Relaxed structures: amorphous W80Cu15P5

A learned potential made each cell by melting and quenching, and DFT then relaxed it at 0 K.

A cell of the glass, with its volume free (15 Cu, 5 P and 80 W atoms), relaxed in r2SCAN:
100
Lattice="11.5708 0 0 0 11.5708 0 0 0 11.5708" pbc="T T T"
W 10.191 8.206 0.019
W 4.877 9.317 0.011
W 6.573 11.487 0.22
W 2.698 2.052 0.327
W 10.002 3.912 0.278
W 3.358 7.106 0.367
Cu 8.271 6.261 0.522
W 2.62 10.4 0.498
Cu 10.88 1.313 1.115
W 8.154 1.981 1.099
Cu 11.553 10.35 1.139
W 4.16 4.538 1.321
W 7.007 4.306 1.525
W 0.833 3.597 1.582
W 1.149 7.945 1.616
W 9.006 10.683 1.581
Cu 5.22 2.066 1.665
W 10.614 6.054 1.685
W 6.041 6.965 1.89
Cu 1.461 0.845 2.154
W 4.194 11.405 2.179
Cu 8.662 8.062 2.289
W 6.444 9.573 2.269
W 2.042 5.677 2.548
W 3.859 8.526 2.661
W 6.813 0.516 2.892
Cu 1.743 10.084 2.861
W 10 3.431 2.983
W 3.029 2.89 3.105
P 9.114 1.164 3.35
W 8.398 5.737 3.325
P 5.374 3.854 3.364
W 10.906 8.823 3.472
W 11.143 11.519 3.692
Cu 4.478 6.017 3.883
W 11.436 5.804 4.138
W 8.355 10.068 4.058
Cu 2.66 0.371 4.224
W 7.547 3.104 4.203
W 1.882 7.571 4.435
W 6.398 7.892 4.431
W 5.007 1.528 4.526
W 0.655 3.201 4.506
W 5.354 10.476 4.66
Cu 2.608 4.87 4.998
P 3.973 8.501 5.144
W 8.913 7.697 5.246
W 1.361 9.953 5.271
W 7.563 0.704 5.464
W 7.017 5.44 5.636
W 9.924 1.99 5.708
W 4.942 3.974 5.784
W 9.682 4.551 5.758
W 0.808 0.793 6.045
W 2.968 2.309 6.034
W 10.122 10.559 6.061
W 11.267 8.136 6.225
W 7.32 9.906 6.494
W 1.005 5.938 6.618
W 4.227 6.495 6.587
Cu 3.221 11.24 6.585
W 7.216 2.88 7.1
Cu 4.884 9.334 7.078
Cu 0.495 3.179 7.155
W 6.856 7.508 7.295
W 2.41 8.405 7.317
W 5.575 0.363 7.439
Cu 9.769 6.442 7.579
W 2.8 4.25 7.705
W 8.55 0.419 7.926
P 8.024 5.109 7.911
W 0.799 10.303 7.927
W 11.057 1.023 8.248
W 9.31 9.02 8.219
W 9.744 3.372 8.393
W 5.611 5.163 8.448
W 4.773 2.673 8.467
W 2.34 1.285 8.65
Cu 0.411 4.93 8.799
W 0.134 7.543 8.855
W 3.427 10.332 9.046
W 2.718 6.42 9.107
W 6.498 10.1 9.178
W 4.828 7.962 9.273
W 7.812 7.055 9.577
W 7.08 1.499 9.676
P 11.045 9.748 9.904
W 10.118 5.872 10.2
W 0.597 2.919 10.293
W 7.763 4.217 10.276
W 9.707 1.73 10.389
W 1.718 8.756 10.439
W 0.864 0.149 10.519
W 4.338 0.607 10.51
W 3.055 4.239 10.456
W 9.007 10.863 10.523
W 5.523 3.083 11.001
W 5.673 6.035 11.04
W 0.883 5.88 11.27
W 7.466 8.719 11.514

A cell of the glass, with its volume free (15 Cu, 5 P and 80 W atoms), relaxed in r2SCAN:
100
Lattice="11.5698 0 0 0 11.5698 0 0 0 11.5698" pbc="T T T"
W 2.619 10.819 0.024
W 7.086 9.815 0.063
W 2.08 4.269 0.266
W 7.886 0.869 0.413
Cu 10.021 8.651 0.367
W 8.573 3.732 0.498
W 3.019 6.991 0.607
W 1.117 1.726 0.668
W 0.319 6.674 0.651
W 3.866 1.986 0.866
W 4.704 4.748 0.888
W 4.464 9.49 1.223
W 11.48 11.014 1.379
W 7.039 5.648 1.474
W 11.288 3.92 1.573
Cu 8.086 8.036 1.721
W 1.607 8.956 1.732
W 9.718 6.015 1.917
W 6.436 2.894 2.006
W 8.726 10.484 2.011
W 5.773 0.118 2.244
W 9.998 1.661 2.178
Cu 5.112 7.147 2.45
W 2.737 0.139 2.485
Cu 2.175 3.144 2.622
Cu 3.13 5.331 2.735
W 10.641 8.473 2.839
Cu 6.48 9.285 2.969
P 7.846 1.319 3.118
W 0.892 6.407 3.342
W 8.555 4.232 3.485
Cu 3.386 8.442 3.468
W 0.547 1.476 3.633
W 4.409 2.22 3.646
W 5.675 4.959 3.68
Cu 7.472 6.852 3.699
W 1.215 10.175 3.972
W 10.083 10.975 4.001
W 11.198 4.018 4.116
Cu 8.545 8.859 4.541
W 4.526 10.535 4.458
W 9.869 6.385 4.597
W 7.281 11.274 4.759
W 2.455 4.003 5.005
W 3.881 6.351 5.011
W 9.539 1.788 5.061
W 6.88 2.969 5.05
W 5.714 8.23 5.174
W 2.543 0.893 5.256
Cu 1.973 7.929 5.311
W 11.15 8.763 5.538
Cu 5.312 1.099 5.834
P 4.808 4.144 5.801
W 11.502 0.012 5.97
W 0.572 5.791 5.986
W 7.069 5.806 6.064
W 0.445 2.78 6.44
W 9.07 3.986 6.499
Cu 1.822 9.969 6.487
W 9.099 10.581 6.664
P 7.496 8.083 6.913
W 7.701 1.4 7.038
W 9.78 7.214 7.082
W 3.955 8.507 7.107
W 6.357 10.322 7.062
W 3.481 2.598 7.257
W 3.895 11.255 7.305
W 3.776 5.767 7.545
W 6.19 3.814 7.789
P 1.852 4.305 7.811
W 1.465 0.722 7.851
W 1.083 7.699 7.854
W 10.313 1.386 8.09
W 11.046 4.79 8.182
W 11.075 9.935 8.302
W 5.587 1.247 8.585
W 8.489 5.569 8.704
W 6.022 6.931 8.693
W 2.335 10.083 8.971
W 8.008 8.722 9.216
W 8.293 2.859 9.307
W 7.748 0.004 9.427
W 5.314 9.827 9.46
W 10.601 7.345 9.584
Cu 0.928 2.818 9.663
W 3.804 3.604 9.729
W 3.436 7.94 9.682
W 1.572 5.799 9.757
W 3.202 1.112 9.877
W 0.384 0.128 10.191
P 4.227 5.84 10.244
W 6.498 4.895 10.416
W 10.698 4.686 10.747
W 0.894 8.771 10.704
Cu 9.697 10.609 10.757
W 6.022 2.39 10.893
W 10.19 1.891 10.999
W 8.567 6.699 11.1
Cu 5.248 0.027 11.215
W 5.793 7.561 11.441

A cell of the glass, with its volume free (15 Cu, 5 P and 80 W atoms), relaxed in r2SCAN:
100
Lattice="11.5695 0 0 0 11.5695 0 0 0 11.5695" pbc="T T T"
W 5.103 9.178 -0.001
W 1.28 6.248 0.051
W 10.266 7.463 0.051
W 9.152 0.124 0.15
W 4.711 0.286 0.337
W 9.321 4.714 0.886
Cu 3.425 7.401 1.012
W 10.987 10.058 1.04
W 8.336 9.291 1.151
W 0.728 3.982 1.281
W 2.176 11.032 1.342
W 8.208 2.279 1.456
W 2.869 2.507 1.543
W 5.52 2.505 1.528
W 7.558 6.759 1.516
W 4.909 5.238 1.913
W 6.77 11.468 1.936
W 11.375 1.035 2.039
W 1.141 8.167 2.113
Cu 11.232 6.048 2.215
Cu 4.376 10.009 2.228
W 5.549 7.871 2.71
W 2.344 5.553 2.888
Cu 4.45 0.67 2.966
W 10.142 8.243 2.952
W 7 4.335 3.07
W 9.177 11.504 3.137
W 9.953 3.245 3.164
Cu 9.093 5.822 3.352
W 0.471 10.325 3.51
W 2.134 0.853 3.749
W 1.041 3.208 3.813
W 3.964 3.208 3.878
W 7.718 8.905 3.931
W 6.574 1.81 4.114
Cu 4.653 5.743 4.37
W 3.109 9.778 4.387
W 5.84 10.604 4.484
W 11.237 5.356 4.689
P 3.182 7.335 4.738
W 0.788 7.794 4.816
P 8.891 1.926 4.901
W 7.007 6.471 4.994
W 11.094 0.928 5.066
W 10.12 9.709 5.099
W 8.444 4.269 5.466
W 4.207 0.84 5.637
W 5.748 3.82 5.845
W 2.412 5.038 5.796
W 9.529 7.005 5.762
W 5.273 8.276 5.762
W 8.026 11.412 5.82
W 2.13 2.288 5.984
Cu 11.111 3.308 6.236
W 1.452 10.865 6.167
P 6.04 10.501 6.936
W 4.604 6.005 7.007
W 8.235 8.887 7.134
W 0.318 5.961 7.249
W 2.409 7.822 7.179
W 11.265 8.57 7.215
W 8.833 2.006 7.324
W 6.016 1.422 7.547
W 3.654 10.234 7.48
W 10.118 10.936 7.471
W 0.369 1.127 7.683
Cu 3.902 3.46 7.747
W 7.164 6.402 7.69
W 9.492 4.694 7.8
Cu 1.335 3.607 7.934
W 6.824 3.724 8.316
W 5.603 8.523 8.431
W 2.845 1.031 8.452
W 9.691 7.149 8.725
W 1.274 9.982 8.74
W 7.712 10.915 8.757
Cu 10.909 2.856 8.961
W 2.437 5.496 9.018
Cu 5.167 11.361 9.347
Cu 5.085 5.236 9.358
Cu 0.633 7.478 9.387
Cu 9.74 0.85 9.466
W 3.354 7.819 9.791
W 10.279 9.592 9.865
W 11.112 5.11 10.039
W 8.677 3.167 10.079
W 4.521 2.551 10.186
W 8.172 5.761 10.229
W 7.664 8.43 10.231
Cu 3.214 10.489 10.275
W 1.554 3.188 10.487
W 0.476 0.257 10.578
W 6.849 1.446 10.622
P 2.633 1.121 11.028
P 6.926 10.613 11.084
W 5.677 6.79 11.266
W 1.4 9.002 11.27
W 3.528 4.841 11.387
W 6.609 4.223 11.544
W 10.666 2.456 11.552

A cell of the glass, with its volume free (15 Cu, 5 P and 80 W atoms), relaxed in r2SCAN:
100
Lattice="11.5883 0 0 0 11.5883 0 0 0 11.5883" pbc="T T T"
W 1.95 1.036 0.152
W 10.94 4.614 0.201
W 2.317 4.991 0.225
Cu 3.389 9.949 0.432
W 6.9 4.458 0.588
W 6.034 10.301 0.567
Cu 0.555 7.001 0.717
W 6.213 7.469 1.029
W 9.114 6.729 1.054
W 3.319 7.406 1.06
W 4.264 0.589 1.312
W 9.019 2.292 1.269
W 11.138 11.434 1.336
Cu 1.377 9.496 1.396
P 5.474 2.632 1.6
W 0.432 2.718 1.698
W 4.587 5.052 1.671
W 8.477 9.538 1.725
W 3.044 2.797 2.103
P 9.144 0.271 2.541
W 6.737 0.435 2.45
W 10.824 8.821 2.492
W 9.261 4.424 2.698
W 4.192 9.871 2.842
W 1.727 0.282 2.927
W 2.086 5.413 2.902
Cu 11.129 6.387 2.92
Cu 7.021 3.132 3.001
W 6.717 5.828 2.994
W 4.307 7.157 3.448
W 6.521 8.827 3.42
P 11.452 4.239 3.606
W 8.676 7.331 3.63
W 1.602 8.219 3.643
W 10.982 1.53 3.855
W 4.68 3.927 4.093
W 3.85 1.065 4.167
W 9.022 10.425 4.413
W 1.75 3.023 4.491
W 8.419 1.703 4.56
Cu 0.156 10.543 4.632
W 6.015 11.111 4.772
W 7.746 4.515 5.051
W 10.656 8.186 5.1
W 0.854 5.906 5.237
W 2.886 10.17 5.178
W 6.001 2.104 5.469
W 6.127 6.679 5.513
Cu 3.22 5.13 5.566
W 10.316 3.939 5.738
Cu 3.344 7.497 5.686
Cu 5.183 9.028 5.82
P 9.128 6.478 5.908
W 1.503 0.845 6.024
W 7.904 8.823 5.993
W 10.157 1.413 6.489
W 3.583 2.68 6.468
W 1.131 8.523 6.554
W 7.427 0.206 6.813
W 5.564 4.395 6.862
Cu 10.764 10.316 6.987
W 4.377 11.515 6.971
W 8.024 2.977 7.241
W 1.166 3.592 7.328
W 11.089 6.113 7.428
W 2.252 6.344 7.634
W 8.108 5.597 7.882
W 3.646 8.824 7.912
W 6.486 8.724 8.135
W 1.8 10.683 8.054
W 9.416 8.031 8.191
W 5.084 6.479 8.317
Cu 8.655 10.346 8.287
W 5.501 1.885 8.364
W 0.141 1.185 8.483
W 10.47 3.657 8.639
W 2.758 1.558 8.738
W 3.413 4.356 8.924
W 8.553 1.323 9.126
W 0.547 8.292 9.229
W 6.475 11.018 9.418
W 6.306 4.042 9.47
Cu 10.469 10.782 9.562
W 0.844 5.608 9.697
Cu 2.946 7.016 10.032
P 2.675 9.308 10.046
W 9.971 6.451 10.15
W 7.228 6.521 10.204
W 4.066 11.49 10.169
W 1.209 3.07 10.308
W 5.127 8.489 10.421
W 8.715 3.894 10.509
W 8.041 8.954 10.626
Cu 0.924 10.61 10.68
W 10.685 1.659 10.931
Cu 4.811 5.717 10.859
W 4.227 2.924 10.983
W 6.518 1.502 11.161
W 10.547 8.966 11.378
W 8.612 11.535 11.456

A cell of the glass, with its volume free (15 Cu, 5 P and 80 W atoms), relaxed in r2SCAN:
100
Lattice="11.5619 0 0 0 11.5619 0 0 0 11.5619" pbc="T T T"
W 9.093 2.734 0.272
P 8.256 8.054 0.278
W 6.942 10.103 0.256
W 6.098 6.987 0.4
W 4.181 2.008 0.495
W 4.592 4.664 0.466
W 1.615 8.261 0.621
W 4.289 9.096 0.646
W 2.568 11.277 0.849
W 11.281 0.86 0.952
Cu 10.748 5.592 1.114
W 9.614 9.917 1.051
W 1.75 5.322 1.273
Cu 8.519 4.941 1.42
W 1.944 2.485 1.667
W 8.34 0.736 1.798
W 6.386 2.766 1.908
W 5.497 11.45 1.857
Cu 0.477 10.025 2.033
W 3.654 6.805 2.146
W 11.005 3.153 2.46
W 6.401 5.515 2.616
W 8.536 7.426 2.563
W 0.272 7.417 2.84
W 5.654 8.495 2.839
W 3.853 4.076 2.911
W 3.099 9.694 2.985
Cu 1.47 0.206 3.162
P 10.18 9.278 3.277
W 7.753 10.202 3.302
W 10.354 0.349 3.439
W 3.97 1.396 3.442
W 8.518 3.102 3.476
W 10.112 5.443 3.597
W 1.35 4.964 3.904
Cu 6.775 1.067 3.987
Cu 2.429 7.435 4.334
W 1.6 2.237 4.522
W 6.026 3.42 4.521
W 5.219 10.676 4.529
W 4.825 6.112 4.64
W 0.66 9.502 4.716
W 9.678 7.629 5.04
W 10.653 3.027 5.088
W 7.513 5.618 5.165
W 6.891 8.385 5.17
Cu 4.203 8.539 5.35
W 9.448 10.224 5.429
W 3.492 3.719 5.5
W 2.732 11.221 5.495
P 9.318 1.046 5.58
Cu 0.185 0.282 5.782
W 0.528 6.917 5.929
W 4.953 1.43 6.146
Cu 9.908 5.354 6.133
W 7.153 11.149 6.256
W 7.793 2.65 6.473
W 0.845 4.381 6.492
W 3.161 6.318 6.592
W 2.148 9.238 7.047
W 5.606 4.255 7.056
W 1.996 2.051 7.246
W 5.797 7.114 7.219
W 10.967 9.127 7.171
Cu 10.968 1.821 7.401
W 8.225 8.543 7.411
W 5.099 9.847 7.379
Cu 10.034 3.855 7.829
W 7.874 5.235 7.854
W 9.314 11.447 7.917
P 3.12 4.196 7.954
W 3.466 0.205 8.099
W 6.263 0.996 8.327
W 10.353 6.663 8.366
P 3.568 7.788 8.448
W 0.674 11.211 8.445
Cu 1.605 5.888 8.53
Cu 0.535 3.698 8.95
W 8.179 2.632 9.14
Cu 7.196 10.246 9.135
W 4.597 2.677 9.322
W 0.805 8.214 9.287
W 5.116 5.621 9.432
W 9.729 9.384 9.541
W 7.82 7.066 9.688
W 5.435 8.473 9.793
W 10.869 1.632 9.892
W 2.853 9.784 9.892
W 9.698 4.802 10.242
W 2.094 1.259 10.325
W 2.607 4.027 10.441
W 4.844 11.29 10.422
Cu 0.616 5.894 10.572
W 8.94 0.17 10.658
W 7.056 4.463 10.808
W 3.197 6.853 10.776
W 0.255 10.402 10.935
W 6.644 1.44 11.139
W 10.468 7.572 11.21
W 0.194 3.496 11.485

A cell of the glass, with its volume free (15 Cu, 5 P and 80 W atoms), relaxed in r2SCAN:
100
Lattice="11.5748 0 0 0 11.5748 0 0 0 11.5748" pbc="T T T"
W 0.824 6.137 0.147
W 3.803 8.139 0.07
W 9.627 6.015 0.172
Cu 3.297 5.342 0.353
W 4.594 11.036 0.595
W 10.706 3.718 0.697
W 6.371 1.954 0.956
W 3.733 2.588 0.99
W 10.928 8.482 0.97
W 6.416 8.845 1.23
W 5.744 4.668 1.266
W 8.947 1.083 1.445
Cu 7.439 6.445 1.394
W 11.184 11.324 1.402
W 1.977 10.098 1.484
W 1.12 1.98 1.622
Cu 4.926 6.93 2.022
W 8.373 3.99 2.099
Cu 1.435 4.44 2.135
W 8.769 9.948 2.097
W 1.896 7.28 2.491
W 10.949 5.753 2.693
W 4.308 9.268 2.67
W 6.487 11.356 2.75
W 3.72 0.621 2.835
W 3.768 4.956 2.927
W 8.919 7.379 3.079
W 10.73 2.569 3.287
W 5.519 3.01 3.298
W 11.332 9.15 3.359
W 0.968 0.119 3.58
W 6.577 5.809 3.806
W 7.848 2.002 3.928
Cu 6.705 8.717 3.857
W 9.781 0.102 4.037
W 2.276 2.704 4.057
W 2.342 9.404 4.33
W 9.121 4.786 4.451
W 2.065 5.805 4.664
W 4.259 7.462 4.701
W 11.157 6.91 5.015
W 9.152 9.159 5.07
W 4.887 10.446 5.072
Cu 7.399 11.153 5.115
W 0.155 3.992 5.292
W 5.015 1.511 5.353
W 4.508 4.348 5.402
W 2.512 0.183 5.678
W 0.109 10.033 5.762
W 0.13 1.34 5.86
W 7.103 3.735 5.947
W 9.466 2.532 6.157
P 6.014 6.14 6.167
W 8.301 6.928 6.173
Cu 6.706 9.133 6.255
Cu 1.768 7.845 6.363
Cu 9.378 11.322 6.552
W 2.598 2.883 6.667
W 9.943 5.095 7.124
Cu 1.09 5.652 7.112
W 3.889 9.138 7.14
W 6.874 1.058 7.182
W 3.81 6.357 7.189
W 10.891 7.766 7.427
W 4.076 0.444 7.729
W 5.14 3.007 7.846
Cu 1.551 9.744 7.853
W 8.59 9.026 8.113
W 0.311 3.229 8.174
W 1.312 0.647 8.317
Cu 8.08 3.029 8.326
W 6.173 7.595 8.264
Cu 10.816 10.328 8.253
W 6.772 5.089 8.369
W 10.063 1.216 8.51
W 5.953 10.27 8.464
P 8.066 11.368 8.981
W 1.98 7.574 9.125
W 2.457 4.883 9.192
W 8.754 6.546 9.192
W 11.415 5.603 9.391
W 2.889 2.339 9.472
Cu 9.848 3.719 9.714
P 4.171 6.412 9.691
W 3.399 10.153 9.824
W 10.839 8.187 9.953
W 5.174 1.132 10.121
W 0.72 10.42 10.349
W 5.106 3.908 10.366
P 5.678 9.089 10.458
W 8.281 1.806 10.609
W 11.278 1.589 10.741
W 6.195 6.633 10.819
W 9.717 10.744 10.806
W 7.635 4.365 10.931
Cu 1.444 3.616 11.155
W 2.302 0.634 11.328
W 8.473 8.337 11.316
P 1.491 8.39 11.393
W 7.14 10.968 11.377
